Relaxed crystal structures

RbMnCrS2 (I-4m2), relaxed in r2SCAN:
{"group": "I-4m2", "cell": {"a": 4.018, "c": 13.759}, "sites": [["Rb", "2a", 0, 0, 0], ["Mn", "2c", 0, 0.5, 0.25], ["Cr", "2d", 0, 0.5, 0.75], ["S", "4e", 0, 0, 0.3499]]}

RbMnCrS2 (I-4m2), relaxed in r2SCAN:
{"group": "I-4m2", "cell": {"a": 4.239, "c": 13.654}, "sites": [["Rb", "2a", 0, 0, 0], ["Mn", "2c", 0, 0.5, 0.25], ["Cr", "2d", 0, 0.5, 0.75], ["S", "4e", 0, 0, 0.3514]]}

RbCrS (P4/nmm), relaxed in r2SCAN:
{"group": "P4/nmm", "origin": 2, "cell": {"a": 4.044, "c": 11.385}, "sites": [["Cr", "2a", 0.75, 0.25, 0], ["S", "2c", 0.25, 0.25, 0.1223], ["Rb", "2c", 0.25, 0.25, 0.7226]]}

NaCrS (P4/nmm), relaxed in r2SCAN:
{"group": "P4/nmm", "origin": 2, "cell": {"a": 3.986, "c": 6.83}, "sites": [["Cr", "2a", 0.75, 0.25, 0], ["S", "2c", 0.25, 0.25, 0.2254], ["Na", "2c", 0.25, 0.25, 0.6448]]}

RbMnCrS2 (P42/mmc), relaxed in r2SCAN:
{"group": "P4_2/mmc", "cell": {"a": 4.019, "c": 13.773}, "sites": [["Rb", "2c", 0, 0.5, 0], ["Mn", "2e", 0, 0, 0.25], ["Cr", "2f", 0.5, 0.5, 0.25], ["S", "4i", 0, 0.5, 0.3498]]}

RbMn3CrS4 (P2), relaxed in r2SCAN:
{"group": "P2", "cell": {"a": 5.658, "b": 5.659, "c": 7.688, "beta": 112.24}, "sites": [["Rb", "1d", 0.5, 0.75, 0.5], ["Cr", "1a", 0, -0.0077, 0], ["Mn", "1a", 0, 0.4938, 0], ["Mn", "1c", 0.5, -0.0052, 0], ["Mn", "1c", 0.5, 0.4923, 0], ["S", "2e", 0.3496, 0.2477, 0.1879], ["S", "2e", 0.8416, 0.7398, 0.188]]}

RbMnCrS2 (Cmme), relaxed in r2SCAN:
{"group": "Cmme", "cell": {"a": 5.73, "b": 13.772, "c": 5.627}, "sites": [["Rb", "4g", 0, 0.25, 0.7551], ["Cr", "4a", 0.25, 0, 0], ["Mn", "4b", 0.25, 0, 0.5], ["S", "8m", 0, 0.0999, 0.2581]]}

Rb2Mn5S6 (Cm), relaxed in r2SCAN:
{"group": "Cm", "cell": {"a": 14.728, "b": 3.974, "c": 11.842, "beta": 104.85}, "sites": [["Rb", "2a", 0.75, 0, 0.908], ["Rb", "2a", 0.7514, 0, 0.2529], ["Mn", "2a", 0.0054, 0, 0.1424], ["Mn", "2a", 0.0047, 0, 0.8706], ["Mn", "2a", 0.0112, 0, 0.5067], ["Mn", "2a", 0.4993, 0, 0.3263], ["Mn", "2a", 0.4888, 0, 0.6788], ["S", "2a", 0.1218, 0, 0.044], ["S", "2a", 0.0869, 0, 0.7084], ["S", "2a", 0.0941, 0, 0.3576], ["S", "2a", 0.4089, 0, 0.8211], ["S", "2a", 0.4128, 0, 0.4719], ["S", "2a", 0.4077, 0, 0.137]]}

Rb2Mn2CrS4 (Ibam), relaxed in r2SCAN:
{"group": "Ibam", "cell": {"a": 5.652, "b": 11.152, "c": 13.905}, "sites": [["Rb", "8j", 0.229, 0.1199, 0], ["Cr", "4b", 0.5, 0, 0.25], ["Mn", "8g", 0, 0.2314, 0.25], ["S", "16k", 0.2128, 0.3645, 0.1484]]}

Rb2Mn2CrS4 (Ima2), relaxed in r2SCAN:
{"group": "Ima2", "cell": {"a": 13.956, "b": 5.793, "c": 10.827}, "sites": [["Rb", "4b", 0.25, 0.7631, 0.121], ["Rb", "4b", 0.25, 0.2344, 0.8826], ["Cr", "4a", 0, 0, 0.2307], ["Mn", "4a", 0, 0, 0.7707], ["Mn", "4a", 0, 0, 0.4996], ["S", "8c", 0.8985, 0.2206, 0.3655], ["S", "8c", 0.8991, 0.7783, 0.6384]]}

RbMnCrS2 (Cccm), relaxed in r2SCAN:
{"group": "Cccm", "cell": {"a": 5.667, "b": 13.766, "c": 11.397}, "sites": [["Rb", "4c", 0, 0, 0], ["Rb", "4b", 0, 0.5, 0.25], ["Cr", "8k", 0.25, 0.25, 0.122], ["Mn", "8k", 0.25, 0.25, 0.3712], ["S", "8l", 0.9866, 0.3498, 0], ["S", "8h", 0, 0.15, 0.25]]}
